Relaxed structures from a DFT study of the 180° domain wall on (11-20) in wurtzite Al0.833Sc0.167N

They can include metastable forms and reference structures, such as a clean host or a free molecule. Learned potentials proposed many of the starting structures, and made any amorphous part.

The alloy with the wall at one place (Al100N120Sc20), relaxed in r2SCAN+rVV10:
240
Lattice="10.001 0 0.0027 0 11.0142 0.0122 0.0063 2.7792 23.9167" pbc="T T T"
N 7.787 3.038 0.828
N 2.683 3.058 0.846
Al 9.753 3.055 0.843
N 0.278 4.843 0.827
Al 7.311 4.897 0.805
N 7.908 8.35 0.813
Al 9.806 8.466 0.796
N 2.774 8.581 0.813
Sc 7.534 10.334 0.809
N 0.182 10.363 0.831
Al 2.173 10.355 0.842
Sc 4.81 3.132 0.914
Al 2.194 4.859 0.862
N 5.412 5.055 0.878
Al 4.718 8.505 0.873
N 5.429 10.194 0.858
N 7.895 5.838 2.308
N 0.413 7.533 2.279
Al 2.274 7.615 2.348
N 2.704 0.304 2.374
Al 2.182 2.119 2.397
N 0.291 2.151 2.412
N 2.811 5.778 2.408
Al 4.718 5.82 2.42
Al 9.765 5.775 2.37
N 5.301 7.611 2.425
Al 7.213 7.593 2.357
Al 9.759 0.34 2.472
Al 7.309 2.119 2.475
Sc 4.807 11.24 2.483
N 7.859 0.325 2.579
N 5.441 2.148 2.58
N 2.829 8.626 3.869
N 2.797 2.987 3.982
Al 4.719 3.031 4.047
Al 9.78 3.021 4.039
Al 2.233 4.815 3.974
N 5.231 4.84 3.951
N 0.288 4.878 4.008
Sc 7.312 4.878 4.018
Al 4.764 8.515 3.992
N 7.724 8.514 3.953
Sc 9.803 8.539 3.978
Al 2.25 10.438 4.001
N 0.369 10.528 4.038
N 7.911 2.932 4.053
Al 7.258 10.369 4.096
N 5.367 10.283 4.221
Al 4.732 5.675 5.543
N 5.264 7.491 5.506
N 0.365 2.145 5.624
Al 2.258 2.119 5.603
N 5.329 2.127 5.592
Al 7.251 2.096 5.599
N 2.843 5.58 5.564
Sc 2.374 7.589 5.621
Al 7.216 7.63 5.554
N 2.841 11.313 5.605
Al 4.752 11.343 5.647
N 7.867 11.331 5.614
Al 9.759 11.36 5.617
Al 9.766 5.773 5.658
N 0.318 7.566 5.708
N 7.881 5.872 5.75
N 5.398 4.764 7.04
N 7.793 8.688 7.015
N 2.84 3.006 7.206
Al 4.757 3.002 7.166
N 7.854 2.995 7.168
Al 9.755 3.015 7.2
N 0.323 4.826 7.203
Al 2.229 4.814 7.158
Al 7.28 4.8 7.181
Sc 4.856 8.644 7.216
Al 9.735 8.598 7.16
N 0.321 10.421 7.186
Al 2.232 10.446 7.208
Al 7.277 10.499 7.182
N 5.397 10.616 7.236
N 2.782 8.671 7.319
N 2.772 5.885 8.624
N 0.338 2.124 8.782
Al 2.247 2.09 8.772
Al 7.26 2.135 8.762
N 5.354 2.173 8.765
N 7.787 5.59 8.817
Al 9.722 5.72 8.777
Sc 4.864 5.767 8.766
N 0.191 7.626 8.771
Al 2.177 7.673 8.778
Sc 7.45 7.651 8.772
N 2.843 11.319 8.776
Al 9.752 11.326 8.771
Al 4.751 11.38 8.803
N 7.853 11.35 8.773
N 5.402 7.71 8.929
N 0.377 10.427 10.324
Al 2.261 10.408 10.349
N 5.319 10.399 10.348
Al 7.233 10.475 10.344
N 2.879 2.879 10.36
Al 4.761 2.969 10.367
N 7.839 2.981 10.363
Al 9.733 3.012 10.374
N 0.253 4.837 10.358
Al 7.242 4.766 10.437
Sc 2.311 4.859 10.368
N 2.788 8.568 10.366
Al 4.72 8.6 10.416
Al 9.794 8.629 10.367
N 7.944 8.769 10.385
N 5.299 4.783 10.561
N 5.357 1.993 11.816
N 0.355 2.109 11.94
Al 2.273 2.053 11.925
Al 7.256 2.089 11.914
N 7.863 5.683 11.929
Al 9.769 5.79 11.908
N 0.277 7.613 11.884
Al 2.236 7.665 11.929
N 2.819 11.281 11.932
Al 4.743 11.282 11.901
N 7.836 11.348 11.889
Al 9.75 11.325 11.869
N 2.802 5.918 12.035
Al 4.73 5.909 11.994
N 5.264 7.7 11.974
Sc 7.387 7.663 11.986
Sc 5.258 3.102 13.539
N 7.375 3.089 13.528
Al 0.394 8.549 13.534
N 9.807 10.303 13.451
Al 7.897 10.421 13.539
Al 0.465 3.119 13.561
N 2.448 3.084 13.566
Al 7.963 4.839 13.592
N 9.911 4.888 13.568
Al 2.892 4.955 13.645
N 4.788 5.066 13.637
N 2.319 8.588 13.572
Al 5.392 8.615 13.631
Al 2.925 10.367 13.588
N 4.84 10.394 13.578
N 7.283 8.68 13.771
N 9.778 7.559 14.995
N 7.341 11.468 14.99
Al 7.916 2.238 15.102
N 9.813 2.342 15.136
Al 0.418 5.797 15.136
N 7.34 5.78 15.133
Al 2.931 7.662 15.109
N 4.834 7.656 15.147
N 2.447 11.341 15.134
Al 5.431 11.345 15.093
Sc 0.366 11.377 15.112
Al 2.934 2.143 15.178
N 2.315 5.844 15.202
Al 5.433 5.85 15.159
Al 7.907 7.591 15.151
N 4.808 2.083 15.264
N 2.388 8.674 16.608
Al 0.409 3.122 16.744
N 2.316 3.058 16.718
Al 5.429 3.064 16.728
N 7.34 3.074 16.732
Al 2.924 4.86 16.729
N 4.844 4.873 16.679
Al 7.92 4.896 16.736
N 9.818 4.932 16.745
Al 5.453 8.501 16.709
Sc 0.313 8.568 16.721
Al 3.004 10.443 16.712
N 5.003 10.388 16.714
N 7.397 8.376 16.786
Sc 7.719 10.437 16.758
N 9.766 10.517 16.858
Al 5.443 5.755 18.242
N 4.882 7.537 18.202
Al 2.911 2.169 18.305
N 4.815 2.179 18.267
Al 7.925 2.201 18.335
N 9.836 2.197 18.331
N 2.276 5.635 18.311
N 7.362 5.771 18.343
Sc 2.818 7.62 18.326
N 2.345 11.356 18.284
Al 5.397 11.408 18.308
Al 0.404 5.736 18.362
Al 7.975 7.575 18.391
Al 0.434 11.393 18.351
N 9.908 7.556 18.489
N 7.283 11.448 18.501
N 4.785 4.849 19.739
Al 5.415 3.085 19.81
N 4.721 10.485 19.753
N 2.3 3.045 19.895
Al 0.42 3.074 19.912
N 7.337 3.098 19.896
Al 2.899 4.842 19.887
Al 7.949 4.893 19.926
Sc 5.412 8.599 19.873
N 7.508 8.609 19.92
Al 2.859 10.466 19.903
Al 8.003 10.46 19.944
N 9.906 10.454 19.928
N 9.849 4.875 19.958
Al 0.417 8.601 19.995
N 2.32 8.663 20.056
N 4.725 13.249 21.31
Al 0.441 5.836 21.505
N 2.367 5.839 21.481
Sc 5.358 5.852 21.464
N 7.454 5.875 21.481
Al 8.005 7.677 21.508
Sc 5.375 11.345 21.482
Al 0.455 11.353 21.511
N 2.367 11.361 21.524
N 7.472 11.353 21.535
Al 2.862 13.192 21.472
Al 7.971 13.194 21.451
N 9.879 13.176 21.498
Al 2.884 7.711 21.594
N 9.894 7.659 21.56
N 4.758 7.793 21.638
N 7.425 3.178 22.933
Al 7.973 4.943 23.036
N 7.39 8.589 23.026
Al 8.001 10.356 23.047
N 9.923 10.398 23.038
Al 0.388 3.108 23.059
N 2.333 3.082 23.09
Sc 5.321 3.062 23.05
Al 2.823 4.923 23.105
N 4.713 4.937 23.103
N 9.901 4.926 23.094
Al 0.431 8.599 23.095
N 2.326 8.607 23.145
Al 5.453 8.666 23.128
Al 2.889 10.4 23.097
N 4.791 10.377 23.187

The alloy with the wall at one place (Al100N120Sc20), relaxed in r2SCAN+rVV10:
240
Lattice="10.001 0 -0.0041 0 11.0142 0.0143 -0.0101 2.7838 23.9202" pbc="T T T"
N 0.373 10.253 0.682
N 7.719 3.046 0.821
N 2.776 3.067 0.759
Sc 4.894 3.069 0.784
Al 9.704 3.089 0.808
N 0.26 4.856 0.81
Al 9.743 8.527 0.785
N 2.894 8.569 0.817
Al 4.789 8.574 0.848
Al 2.269 10.324 0.778
N 5.299 10.378 0.825
Al 7.232 10.402 0.84
Al 2.201 4.863 0.874
Al 7.269 4.873 0.856
N 5.37 5.039 0.878
N 7.83 8.641 1.009
N 0.391 7.526 2.225
N 2.728 0.33 2.342
Sc 9.868 0.344 2.329
N 7.813 0.383 2.293
Al 2.26 7.598 2.299
Al 4.669 0.28 2.366
Al 7.233 2.141 2.42
Al 2.244 2.189 2.351
N 0.361 2.335 2.388
N 2.825 5.775 2.425
Al 4.729 5.825 2.407
N 7.845 5.794 2.402
Al 9.742 5.769 2.369
N 5.314 7.633 2.389
Al 7.216 7.598 2.44
N 5.341 2.03 2.502
N 5.343 4.834 3.906
Al 4.684 8.538 3.915
N 2.754 8.594 3.85
N 5.139 10.371 3.944
N 2.827 3.022 3.961
Al 4.735 3.032 3.963
N 7.841 3.058 3.978
Al 9.751 3.099 3.994
Al 2.233 4.833 3.982
N 0.322 4.919 4.003
Al 7.248 4.869 3.968
N 7.771 8.416 4.026
Sc 9.841 8.489 3.983
Al 2.27 10.432 3.985
Sc 7.236 10.4 4
N 0.367 10.468 4.113
N 5.256 7.513 5.42
N 5.32 2.139 5.508
Al 4.759 5.688 5.476
Al 4.701 11.361 5.501
Al 2.244 2.147 5.566
N 0.351 2.184 5.575
Al 7.242 2.176 5.567
N 2.87 5.59 5.578
N 7.819 5.761 5.56
Al 9.721 5.756 5.608
Sc 2.338 7.581 5.623
Al 7.215 7.555 5.569
N 2.798 11.328 5.597
Al 9.774 11.382 5.628
N 0.279 7.537 5.749
N 7.899 11.428 5.669
N 5.388 4.819 6.995
N 5.444 10.506 6.964
Al 4.745 3.056 7.056
N 7.863 3.073 7.108
Al 9.744 3.056 7.145
Al 7.267 4.863 7.128
Sc 4.867 8.592 7.148
Al 7.305 10.449 7.15
N 2.823 3.022 7.177
Al 2.209 4.825 7.171
N 0.305 4.859 7.185
N 7.741 8.561 7.152
Al 9.693 8.557 7.203
N 0.263 10.398 7.193
Al 2.174 10.43 7.191
N 2.794 8.656 7.318
N 5.435 2.219 8.558
N 0.28 2.135 8.732
Al 7.3 2.169 8.662
N 2.69 5.813 8.748
Sc 4.785 5.822 8.709
N 7.812 5.841 8.706
Al 9.737 5.819 8.741
Sc 4.79 11.327 8.708
Al 2.18 2.141 8.754
N 0.269 7.651 8.782
Al 2.166 7.66 8.799
Al 7.283 7.669 8.799
N 2.704 11.35 8.76
N 7.786 11.318 8.786
Al 9.711 11.322 8.767
N 5.413 7.744 8.919
N 7.842 3.136 10.179
Sc 4.815 3.039 10.292
N 2.692 3.064 10.34
Al 9.777 3.09 10.289
N 0.261 4.906 10.331
Al 2.178 4.88 10.327
N 5.444 4.912 10.349
Al 7.341 4.928 10.305
N 2.731 8.577 10.34
N 7.873 8.569 10.324
Al 9.772 8.602 10.331
Al 7.229 10.321 10.332
N 0.284 10.403 10.301
Al 2.2 10.381 10.298
Al 4.668 8.617 10.38
N 5.317 10.325 10.408
Al 0.398 11.322 11.949
N 4.786 1.954 12.013
Al 2.837 2.078 11.988
Sc 7.815 2.133 11.98
N 9.933 2.151 11.971
Al 0.37 5.839 11.995
N 2.334 5.828 11.986
N 7.505 5.826 12.001
Al 7.968 7.648 11.973
N 9.892 7.644 11.982
Al 2.824 7.665 12.013
N 4.709 7.816 12.042
Al 5.389 11.226 12.033
N 7.297 11.207 11.979
N 2.319 11.289 11.961
Sc 5.378 5.919 12.074
N 7.253 8.596 13.427
N 9.767 10.304 13.388
Al 0.43 8.548 13.547
Al 2.905 10.409 13.528
Al 7.894 10.351 13.489
Al 0.435 3.103 13.561
N 2.375 3.062 13.574
Al 2.84 4.915 13.585
Al 7.961 4.891 13.601
N 9.871 4.92 13.573
N 2.323 8.579 13.596
Al 5.366 8.615 13.564
N 4.814 10.408 13.614
Sc 5.271 3.03 13.681
N 7.333 3.13 13.691
N 4.691 4.962 13.722
N 2.284 11.39 15.008
Al 2.915 7.598 15.138
N 4.882 7.635 15.143
N 9.875 7.652 15.14
Sc 0.232 11.341 15.111
N 7.435 11.307 15.133
Al 2.872 2.141 15.204
Al 7.891 2.209 15.218
N 9.78 2.336 15.165
N 7.277 5.683 15.18
Al 0.413 5.824 15.18
N 2.304 5.796 15.171
Al 5.377 5.796 15.222
Sc 7.806 7.657 15.17
Al 5.439 11.27 15.179
N 4.778 2.016 15.405
N 4.839 10.286 16.642
N 2.268 8.372 16.715
Al 5.392 8.522 16.749
Sc 2.777 10.362 16.718
Al 0.389 3.129 16.762
N 2.284 3.089 16.751
Al 5.391 3.106 16.82
N 7.303 3.087 16.792
Al 2.885 4.898 16.755
N 4.791 4.894 16.763
Al 7.899 4.882 16.767
N 9.808 4.941 16.767
Al 0.392 8.484 16.777
Al 7.927 10.413 16.788
N 7.295 8.636 16.923
N 9.878 10.322 16.897
N 4.754 7.541 18.209
N 7.366 11.45 18.221
Al 7.917 2.215 18.344
N 9.83 2.185 18.334
Al 5.389 5.782 18.32
N 7.306 5.8 18.328
Al 2.873 7.572 18.285
Sc 5.291 11.418 18.304
Al 2.868 2.259 18.369
N 4.746 2.378 18.404
Al 0.394 5.8 18.366
N 2.296 5.764 18.362
Al 7.916 7.603 18.385
N 9.823 7.612 18.364
Al 0.439 11.377 18.398
N 2.358 11.46 18.439
N 2.356 8.63 19.79
Al 0.393 3.091 19.925
N 2.286 3.089 19.949
N 7.309 3.115 19.919
Al 2.895 4.877 19.936
Al 7.891 4.91 19.915
N 9.788 4.9 19.927
N 4.813 4.959 19.934
Al 0.43 8.579 19.898
Sc 7.901 10.418 19.909
Al 5.395 3.146 19.965
N 7.384 8.412 19.985
Sc 5.3 8.498 19.956
N 9.979 10.429 19.965
Al 2.85 10.469 19.97
N 4.755 10.471 20.043
N 2.235 5.648 21.517
Al 0.368 5.759 21.534
Al 5.426 5.783 21.525
N 7.342 5.775 21.52
Al 7.97 7.569 21.546
N 9.934 7.64 21.529
Al 5.352 11.425 21.52
N 7.215 11.53 21.464
Al 2.89 13.197 21.512
N 4.778 13.206 21.503
Al 7.902 13.249 21.5
N 9.811 13.185 21.483
Sc 2.739 7.631 21.594
Al 0.428 11.367 21.561
N 2.336 11.367 21.576
N 4.8 7.544 21.709
Al 0.409 3.084 23.035
N 4.801 4.795 22.965
N 9.782 10.437 23.049
N 2.328 3.076 23.069
Al 5.385 3.059 23.052
N 7.308 3.087 23.076
Al 2.893 4.842 23.063
Al 7.87 4.867 23.093
N 9.783 4.876 23.114
N 7.345 8.442 23.063
Al 5.417 8.596 23.108
Al 0.352 8.668 23.119
N 4.943 10.44 23.101
Al 2.944 10.453 23.112
Sc 7.675 10.454 23.124
N 2.271 8.74 23.248

The alloy with the wall at one place (Al100N120Sc20), relaxed in r2SCAN+rVV10:
240
Lattice="10.001 0 0 0 11.0142 0 -0.02 2.8149 23.9166" pbc="T T T"
N 0.374 10.255 0.682
N 7.722 3.047 0.821
N 2.777 3.067 0.757
Sc 4.896 3.07 0.78
Al 9.706 3.09 0.812
N 0.261 4.857 0.809
Al 9.744 8.527 0.789
N 2.896 8.569 0.817
Al 4.79 8.574 0.847
Al 2.27 10.324 0.778
N 5.301 10.378 0.821
Al 7.234 10.403 0.839
Al 2.202 4.863 0.871
Al 7.271 4.874 0.856
N 5.373 5.04 0.875
N 7.832 8.642 1.009
N 0.391 7.528 2.226
N 2.728 0.33 2.342
Sc 9.871 0.344 2.335
N 7.816 0.384 2.293
Al 2.245 2.189 2.348
Al 2.261 7.599 2.299
Al 4.67 0.28 2.362
Al 7.236 2.142 2.42
N 0.361 2.336 2.389
N 2.826 5.775 2.421
Al 4.731 5.825 2.402
N 7.847 5.795 2.402
Al 9.744 5.77 2.372
N 5.315 7.634 2.388
Al 7.218 7.599 2.441
N 5.343 2.029 2.496
N 5.345 4.834 3.898
Al 4.685 8.537 3.915
N 2.755 8.592 3.852
N 5.137 10.371 3.937
N 2.829 3.021 3.957
Al 4.738 3.03 3.956
N 7.843 3.06 3.982
Al 9.752 3.1 4.001
Al 2.234 4.833 3.978
N 0.323 4.921 4.001
Al 7.249 4.87 3.969
N 7.771 8.418 4.028
Sc 9.842 8.489 3.99
Al 2.274 10.431 3.988
Sc 7.235 10.402 3.999
N 0.372 10.467 4.116
N 5.256 7.512 5.422
N 5.326 2.136 5.497
Al 4.761 5.687 5.466
Al 4.7 11.36 5.495
Al 2.242 2.145 5.558
N 0.35 2.187 5.58
Al 7.247 2.175 5.571
N 2.872 5.59 5.572
N 7.82 5.761 5.563
Al 9.72 5.758 5.608
Sc 2.336 7.58 5.624
Al 7.214 7.557 5.57
N 2.799 11.326 5.603
Al 9.783 11.384 5.633
N 7.909 11.428 5.666
N 0.28 7.54 5.754
N 5.455 10.489 6.94
Al 4.73 3.059 7.034
N 5.395 4.806 6.974
N 7.87 3.073 7.123
Al 7.268 4.86 7.133
Sc 4.849 8.591 7.15
Al 7.31 10.444 7.139
N 2.82 3.027 7.161
Al 9.752 3.054 7.168
Al 2.203 4.826 7.168
N 0.306 4.856 7.176
N 7.757 8.565 7.153
Al 9.696 8.565 7.217
N 0.276 10.407 7.205
Al 2.19 10.432 7.217
N 2.781 8.655 7.327
N 5.379 2.223 8.526
N 0.308 2.136 8.739
Al 2.243 2.107 8.721
Al 7.27 2.179 8.653
N 2.654 5.831 8.72
Sc 4.787 5.823 8.674
N 7.805 5.82 8.711
Al 9.776 5.829 8.718
Sc 4.884 11.315 8.703
Al 9.725 11.357 8.748
Al 7.306 7.641 8.77
N 0.223 7.657 8.786
Al 2.161 7.652 8.784
N 2.755 11.332 8.772
N 7.749 11.343 8.762
N 5.409 7.718 8.875
N 7.371 3.148 10.264
Sc 5.237 3.047 10.358
Al 0.448 3.081 10.394
N 2.395 3.061 10.386
Al 2.79 4.921 10.409
Al 7.965 4.897 10.379
N 9.9 4.888 10.386
Al 0.357 8.604 10.431
N 2.268 8.578 10.429
N 7.411 8.563 10.418
Al 2.899 10.347 10.406
Al 7.905 10.36 10.405
N 9.817 10.411 10.375
N 4.671 4.937 10.451
Al 5.467 8.61 10.493
N 4.802 10.317 10.506
N 7.256 11.199 11.942
Al 0.439 11.286 11.921
N 2.318 11.272 11.949
N 4.742 1.95 12.008
N -0.004 2.14 11.985
Al 2.847 2.082 11.982
Sc 7.904 2.132 11.951
Al 0.396 5.83 11.974
N 2.306 5.848 11.995
N 7.483 5.806 11.978
Sc 5.385 5.889 12.042
N 9.853 7.64 11.982
Al 2.869 7.691 11.976
Al 7.969 7.652 11.961
N 4.743 7.815 12.01
Al 5.373 11.222 12.012
N 7.254 8.591 13.44
N 9.765 10.302 13.387
Al 0.431 8.542 13.549
Al 2.913 10.407 13.538
Al 7.881 10.353 13.484
Al 0.457 3.108 13.582
N 2.392 3.07 13.583
Al 2.848 4.926 13.591
Al 7.961 4.881 13.594
N 9.874 4.92 13.572
N 2.337 8.573 13.588
Al 5.364 8.608 13.576
N 4.823 10.408 13.623
Sc 5.267 3.024 13.668
N 7.343 3.109 13.66
N 4.705 4.973 13.716
N 2.286 11.394 15.007
Al 2.916 7.598 15.137
N 4.881 7.634 15.149
N 9.883 7.651 15.144
Sc 0.232 11.341 15.104
N 7.439 11.309 15.128
Al 2.881 2.143 15.206
Al 7.893 2.208 15.207
N 9.783 2.337 15.171
N 7.283 5.675 15.172
Al 0.416 5.822 15.177
N 2.307 5.797 15.176
Al 5.383 5.797 15.219
Sc 7.813 7.652 15.172
Al 5.443 11.271 15.181
N 4.787 2.019 15.4
N 4.842 10.288 16.645
N 2.271 8.374 16.715
Sc 2.779 10.365 16.719
Al 0.393 3.129 16.765
N 2.288 3.09 16.752
Al 5.396 3.108 16.817
N 7.308 3.087 16.784
Al 2.889 4.899 16.756
N 4.795 4.896 16.761
Al 7.903 4.88 16.763
N 9.812 4.94 16.77
Al 0.396 8.485 16.777
Al 5.394 8.524 16.751
Al 7.932 10.412 16.785
N 7.298 8.636 16.922
N 9.882 10.323 16.897
N 4.758 7.542 18.209
N 7.371 11.45 18.218
Al 7.92 2.215 18.34
N 9.833 2.186 18.339
Al 5.393 5.782 18.318
N 7.309 5.8 18.324
Al 2.877 7.573 18.284
Sc 5.296 11.419 18.305
Al 2.872 2.259 18.369
N 4.75 2.379 18.401
Al 0.397 5.801 18.364
N 2.299 5.766 18.362
Al 7.919 7.604 18.383
N 9.826 7.613 18.367
Al 0.441 11.378 18.396
N 2.36 11.461 18.44
N 2.358 8.63 19.79
Al 0.396 3.091 19.925
N 2.289 3.09 19.949
N 7.312 3.115 19.916
Al 2.898 4.878 19.935
Al 7.894 4.911 19.913
N 9.791 4.901 19.929
N 4.817 4.959 19.933
Al 0.433 8.579 19.897
Sc 7.904 10.418 19.907
Al 5.397 3.147 19.963
N 7.387 8.412 19.983
Sc 5.303 8.499 19.956
N 9.982 10.43 19.968
Al 2.852 10.47 19.969
N 4.757 10.472 20.043
N 2.237 5.648 21.516
Al 0.37 5.759 21.532
Al 5.428 5.783 21.523
N 7.345 5.775 21.519
Al 7.973 7.569 21.545
N 9.936 7.641 21.532
Al 5.355 11.426 21.52
N 7.218 11.53 21.462
Al 2.893 13.197 21.511
N 4.781 13.207 21.501
N 9.813 13.185 21.486
Al 7.905 13.25 21.497
Sc 2.741 7.632 21.593
Al 0.43 11.368 21.56
N 2.338 11.368 21.575
N 4.802 7.544 21.708
Al 0.411 3.085 23.034
Al 5.388 3.059 23.049
N 4.803 4.795 22.962
N 2.33 3.076 23.069
N 7.311 3.088 23.074
Al 2.894 4.842 23.061
Al 7.873 4.868 23.092
N 9.786 4.877 23.117
N 7.349 8.443 23.062
Al 5.42 8.597 23.106
Al 0.353 8.668 23.118
N 4.945 10.441 23.1
N 9.784 10.438 23.053
Al 2.945 10.454 23.112
Sc 7.677 10.455 23.123
N 2.272 8.741 23.247

The alloy with the wall at one place (Al100N120Sc20), relaxed in r2SCAN+rVV10:
240
Lattice="10.001 0 0 0 11.0142 0 -0.02 2.8149 23.9166" pbc="T T T"
N 0.38 10.254 0.686
N 7.726 3.046 0.825
N 2.783 3.067 0.765
Sc 4.901 3.069 0.79
Al 9.711 3.09 0.816
N 0.267 4.857 0.814
Al 9.75 8.527 0.794
N 2.901 8.569 0.822
Al 2.276 10.324 0.783
N 5.305 10.378 0.829
Al 7.239 10.402 0.844
Al 2.208 4.863 0.878
Al 7.275 4.874 0.86
N 5.376 5.039 0.881
Al 4.795 8.574 0.851
N 7.837 8.642 1.012
N 0.397 7.526 2.23
N 2.734 0.33 2.347
Sc 9.876 0.344 2.337
N 7.821 0.384 2.296
Al 2.266 7.598 2.303
Al 4.676 0.28 2.37
Al 7.24 2.141 2.424
Al 2.251 2.189 2.356
N 0.368 2.335 2.392
N 2.831 5.775 2.43
Al 4.736 5.825 2.409
N 7.851 5.794 2.405
Al 9.749 5.769 2.377
N 5.32 7.633 2.392
Al 7.223 7.598 2.443
N 5.347 2.029 2.508
N 5.348 4.834 3.908
Al 4.691 8.537 3.917
N 2.76 8.592 3.857
N 5.145 10.37 3.948
N 2.834 3.021 3.965
Al 4.741 3.031 3.969
N 7.847 3.058 3.981
Al 9.757 3.099 4.002
Al 2.239 4.833 3.987
N 0.328 4.918 4.007
Al 7.254 4.868 3.97
N 7.78 8.416 4.028
Sc 9.849 8.488 3.994
Al 2.278 10.431 3.99
Sc 7.243 10.399 4.001
N 0.376 10.466 4.117
N 5.264 7.512 5.422
N 5.326 2.139 5.515
Al 4.763 5.688 5.477
Al 4.707 11.361 5.505
Al 2.251 2.147 5.569
N 0.357 2.183 5.577
Al 7.247 2.174 5.57
N 2.875 5.589 5.585
N 7.826 5.76 5.561
Al 9.728 5.754 5.616
Sc 2.344 7.58 5.63
Al 7.223 7.554 5.57
N 2.805 11.327 5.603
Al 9.783 11.381 5.635
N 7.909 11.427 5.668
N 0.287 7.534 5.756
N 5.393 4.817 6.993
N 5.454 10.508 6.967
Al 4.752 3.054 7.066
N 7.862 3.071 7.11
Al 7.272 4.862 7.127
Sc 4.871 8.594 7.146
Al 7.316 10.45 7.149
N 2.828 3.022 7.182
Al 9.742 3.05 7.152
Al 2.212 4.825 7.182
N 0.308 4.854 7.191
N 7.755 8.564 7.151
Al 9.708 8.555 7.216
N 0.276 10.394 7.195
Al 2.187 10.43 7.201
N 2.799 8.655 7.328
N 5.428 2.232 8.583
N 0.281 2.122 8.727
Al 2.174 2.132 8.742
Al 7.302 2.178 8.674
Sc 4.796 5.807 8.707
N 7.812 5.842 8.7
Al 9.739 5.823 8.741
Sc 4.818 11.328 8.713
N 2.689 5.809 8.762
N 0.277 7.657 8.798
Al 2.187 7.665 8.813
Al 7.289 7.668 8.783
N 2.723 11.345 8.771
N 7.792 11.316 8.782
Al 9.723 11.31 8.768
N 5.417 7.74 8.907
N 7.898 3.149 10.172
Sc 4.732 3.021 10.323
Al 9.778 3.084 10.295
N 5.471 4.872 10.346
Al 7.329 4.927 10.306
N 7.864 8.556 10.341
N 0.329 10.38 10.315
Al 2.221 10.395 10.341
N 2.616 3.062 10.355
N 0.244 4.925 10.357
Al 2.139 4.909 10.368
N 2.803 8.569 10.38
Al 4.713 8.609 10.405
Al 9.743 8.566 10.379
Al 7.241 10.347 10.356
N 5.359 10.35 10.452
N 5.367 1.981 11.924
N 0.194 2.125 11.948
Al 2.165 2.093 11.926
Sc 7.468 2.132 11.914
N 2.709 5.803 11.93
N 7.758 5.855 11.948
Al 9.72 5.861 11.928
N 0.312 7.632 11.922
Al 2.234 7.62 11.919
Al 7.227 7.696 11.89
N 5.313 7.812 11.949
N 7.879 11.179 11.87
N 2.785 11.321 11.895
Al 4.746 11.277 11.939
Al 9.766 11.26 11.864
Sc 4.842 5.87 11.978
N 7.299 8.646 13.505
N 9.844 10.28 13.456
Al 7.934 10.356 13.527
Al 0.377 3.136 13.605
N 2.347 3.058 13.581
Al 2.826 4.892 13.608
Al 7.901 4.888 13.631
N 9.836 4.934 13.585
Al 0.441 8.54 13.584
N 2.373 8.557 13.584
Al 5.393 8.649 13.599
Al 2.886 10.384 13.559
N 4.814 10.419 13.615
Sc 5.257 3.014 13.676
N 7.344 3.13 13.707
N 4.707 4.941 13.76
N 2.295 11.39 15.016
Al 2.931 7.591 15.129
N 4.883 7.639 15.142
N 7.44 11.325 15.133
Sc 0.254 11.355 15.127
Al 2.871 2.142 15.205
Al 7.888 2.216 15.225
N 9.773 2.345 15.189
N 7.27 5.692 15.198
Al 0.412 5.821 15.178
N 2.3 5.791 15.172
Al 5.384 5.802 15.227
N 9.896 7.643 15.156
Sc 7.832 7.656 15.184
Al 5.447 11.276 15.168
N 4.774 2.013 15.408
N 4.854 10.289 16.639
N 2.281 8.371 16.711
Sc 2.794 10.361 16.726
Al 0.392 3.135 16.777
N 2.286 3.091 16.755
Al 5.39 3.112 16.82
N 7.302 3.092 16.801
Al 2.889 4.899 16.76
N 4.792 4.902 16.772
Al 7.9 4.884 16.777
N 9.81 4.944 16.777
Al 0.406 8.487 16.785
Al 5.402 8.524 16.751
Al 7.935 10.417 16.789
N 7.304 8.64 16.93
N 9.885 10.323 16.907
N 4.763 7.545 18.211
N 7.375 11.453 18.223
Al 7.92 2.219 18.35
N 9.834 2.187 18.346
Al 5.395 5.785 18.326
N 7.311 5.804 18.336
Al 2.882 7.574 18.285
Sc 5.301 11.422 18.303
Al 2.874 2.26 18.373
N 4.751 2.381 18.407
Al 0.399 5.803 18.37
N 2.3 5.768 18.366
Al 7.923 7.608 18.391
N 9.831 7.615 18.373
Al 0.445 11.378 18.403
N 2.364 11.462 18.443
N 2.364 8.632 19.791
Al 0.399 3.093 19.932
N 7.314 3.118 19.925
Al 2.901 4.879 19.94
Al 7.896 4.913 19.921
N 9.794 4.902 19.936
N 4.819 4.961 19.94
Al 0.438 8.581 19.903
Sc 7.907 10.421 19.912
N 2.292 3.091 19.953
Al 5.4 3.149 19.968
N 7.392 8.415 19.99
Sc 5.307 8.502 19.959
N -0.015 10.431 19.974
Al 2.858 10.472 19.973
N 4.763 10.475 20.044
N 2.242 5.65 21.522
Al 0.375 5.761 21.538
Al 5.432 5.785 21.53
N 7.349 5.777 21.526
N 9.941 7.642 21.538
Al 5.359 11.427 21.523
N 7.222 11.531 21.467
Al 2.897 13.198 21.516
N 4.785 13.208 21.507
N 9.817 13.186 21.493
Al 7.909 13.251 21.504
Sc 2.745 7.633 21.597
Al 7.977 7.571 21.551
Al 0.434 11.368 21.566
N 2.343 11.369 21.579
N 4.806 7.546 21.712
Al 0.416 3.086 23.04
N 4.807 4.797 22.97
N 2.335 3.077 23.073
Al 5.391 3.06 23.055
N 7.314 3.089 23.08
Al 2.899 4.844 23.068
Al 7.876 4.869 23.098
N 9.79 4.877 23.122
N 7.352 8.443 23.067
Al 5.423 8.597 23.111
Al 0.359 8.669 23.124
N 4.949 10.442 23.104
N 9.789 10.438 23.057
Al 2.95 10.454 23.116
Sc 7.682 10.455 23.127
N 2.278 8.741 23.252
